Relaxed crystal structures

ScZrMn4 (P-3m1), relaxed in r2SCAN:
{"group": "P-3m1", "cell": {"a": 5.25, "c": 8.468}, "sites": [["Zr", "2d", "1/3", "2/3", 0.0704], ["Sc", "2d", "1/3", "2/3", 0.4303], ["Mn", "1a", 0, 0, 0], ["Mn", "1b", 0, 0, 0.5], ["Mn", "6i", 0.1704, 0.8296, 0.7546]]}

ScZrCr4 (P-3m1), relaxed in r2SCAN:
{"group": "P-3m1", "cell": {"a": 5.402, "c": 8.241}, "sites": [["Zr", "2d", "1/3", "2/3", 0.0599], ["Sc", "2d", "1/3", "2/3", 0.4436], ["Cr", "1a", 0, 0, 0], ["Cr", "1b", 0, 0, 0.5], ["Cr", "6i", 0.1732, 0.8268, 0.7543]]}
